Relaxed point defects in CdZnHg2Se4 (I-4)

Each is one defect in a periodic cell, named by the atoms that it adds and removes. Nearby atoms may have rearranged, and its site needn't be the most stable one. Unless it was free, the lattice is the bulk crystal's, which may come from another functional.

Br in place of one Se atom (BrCd6Hg12Se23Zn6, charge -1), loosely relaxed in r2SCAN+rVV10:
48
Lattice="3.002 -9.0059 -5.9946 3.002 9.0059 -5.9946 9.0059 -3.002 5.9946" pbc="T T T"
Hg 8.221 -0.411 -9.951
Zn 5.995 -2.89 -8.938
Zn 5.737 3.261 -8.843
Se 4.577 -4.362 -7.626
Se 7.473 -1.642 -7.478
Se 4.607 1.587 -7.51
Hg 6.413 -5.702 -6.315
Hg 6.094 -0.051 -5.961
Cd 3.04 3.033 -5.952
Cd 2.982 -3.105 -5.913
Cd 9.05 -3 -5.908
Cd 3.249 -9.04 -5.836
Br 4.124 -6.522 -4.732
Se 13.571 -4.537 -4.385
Se 4.382 -1.418 -4.423
Se 10.436 -1.365 -4.376
Se 7.625 1.442 -4.389
Se 4.416 4.682 -4.406
Se 7.665 -4.597 -4.321
Hg 6.022 3.095 -3.061
Hg 5.944 -3.01 -3.02
Hg 11.957 -2.973 -2.965
Zn 2.973 -0.022 -2.97
Hg 11.891 3.115 -2.963
Zn 8.997 0.014 -2.944
Zn 9.125 5.954 -2.881
Zn 8.947 -6.121 -2.839
Se 7.378 -7.61 -1.805
Se 1.664 -1.491 -1.571
Se 7.599 -1.438 -1.568
Se 4.512 1.324 -1.602
Se 10.428 -4.669 -1.531
Se 4.421 -4.623 -1.521
Se 10.404 1.394 -1.502
Se 7.611 4.592 -1.511
Se 10.524 -10.72 -1.41
Hg 8.883 -8.964 -0.183
Cd 6.096 -6.147 -0.092
Hg 9.046 -3.014 0.036
Hg 3.26 -2.924 0.131
Cd 6.043 -0.076 0.072
Hg 8.996 2.992 0.102
Se 7.345 -4.427 1.52
Se 10.357 -7.52 1.581
Se 10.626 -1.573 1.603
Se 7.4 1.562 1.654
Se 4.779 -1.593 1.759
Hg 8.941 -0.067 3.058

Br in place of one Se atom (BrCd12Hg24Se47Zn12, charge +1), relaxed in r2SCAN+rVV10:
96
Lattice="-9.0059 -9.0059 -5.9946 9.0059 -9.0059 -5.9946 6.004 -6.004 11.9891" pbc="T T T"
Br 1.413 -16.404 -10.419
Zn -0.087 -14.941 -8.942
Se -1.421 -16.423 -7.578
Se 1.418 -13.62 -7.575
Cd 2.982 -14.996 -5.964
Hg 0.004 -12.009 -5.98
Hg 6.003 -12.004 -5.986
Cd -2.95 -9 -5.987
Cd 2.989 -9.005 -5.994
Hg -0.023 -17.982 -5.943
Se -4.367 -10.634 -4.474
Se 4.385 -19.428 -4.43
Se 1.609 -16.594 -4.404
Se -1.594 -13.445 -4.424
Se 4.397 -13.411 -4.417
Se 1.604 -10.593 -4.419
Se 7.607 -10.578 -4.406
Se -1.583 -7.42 -4.415
Se 4.381 -7.417 -4.422
Zn 2.997 -18.02 -2.993
Hg 0.002 -15.011 -2.971
Hg 5.996 -14.999 -2.987
Zn -2.986 -12.037 -3.01
Zn 2.997 -12 -2.992
Zn 8.998 -12.028 -3.021
Hg 0.005 -9.022 -2.973
Hg 5.96 -9.006 -2.996
Zn -2.978 -6.021 -3.012
Zn 2.998 -5.999 -2.997
Hg -5.739 -9.279 -2.707
Se 1.574 -19.402 -1.58
Se 4.412 -16.615 -1.579
Se -4.423 -13.394 -1.576
Se 1.59 -13.398 -1.572
Se 7.595 -13.395 -1.575
Se -1.605 -10.617 -1.576
Se 4.408 -10.614 -1.565
Se 1.592 -7.401 -1.576
Se -1.602 -4.604 -1.579
Se 4.428 -4.616 -1.58
Se 10.376 -10.62 -1.549
Se -4.407 -7.369 -1.548
Cd 6.001 -17.981 0.007
Hg 2.997 -15.006 -0.002
Hg 9.019 -15.011 -0.021
Cd 0.001 -11.999 -0.01
Cd 6.004 -12.004 -0.003
Cd 11.992 -12.032 0.014
Hg -2.977 -9.012 0.034
Hg 2.995 -9.006 0.011
Cd 0.002 -5.998 -0.024
Cd 6.004 -6.014 0.001
Hg 2.977 -3.057 -0.012
Se 4.598 -19.588 1.55
Se 1.396 -16.427 1.569
Se 7.397 -16.4 1.566
Se -1.388 -13.6 1.558
Se 4.616 -13.602 1.562
Se 10.601 -13.602 1.585
Se 1.395 -10.431 1.579
Se 7.388 -10.422 1.582
Se -1.393 -7.564 1.57
Se 4.609 -7.594 1.573
Se 1.393 -4.436 1.581
Hg -3.011 -12.034 2.948
Hg 2.996 -18.005 3.001
Hg 8.968 -17.952 3.029
Zn -0.014 -15.027 2.973
Zn 6 -15.003 3.002
Zn 12.011 -14.995 3.008
Hg 3.042 -12.004 2.978
Hg 8.997 -12.01 3.002
Zn -0.004 -8.997 2.963
Zn 6.003 -8.996 3.002
Hg 3.012 -6.018 3.012
Se -1.403 -16.41 4.426
Se 4.601 -16.418 4.416
Se 10.6 -16.394 4.431
Se 1.446 -13.66 4.395
Se 7.411 -13.612 4.423
Se 13.416 -13.582 4.432
Se -1.457 -10.382 4.386
Se 4.585 -10.392 4.431
Se 1.412 -7.627 4.415
Se 7.412 -7.607 4.428
Hg 0.288 -11.759 5.733
Hg 6.015 -11.997 5.995
Hg 11.965 -11.996 6.003
Cd 3.016 -8.983 6.009
Cd 8.997 -9.004 5.995
Hg 5.992 -6.002 5.988
Se 1.606 -10.561 7.613
Se 7.609 -10.586 7.576
Se 4.4 -7.4 7.585
Hg 6.001 -9.007 8.986
Cd 5.94 -6.068 11.922
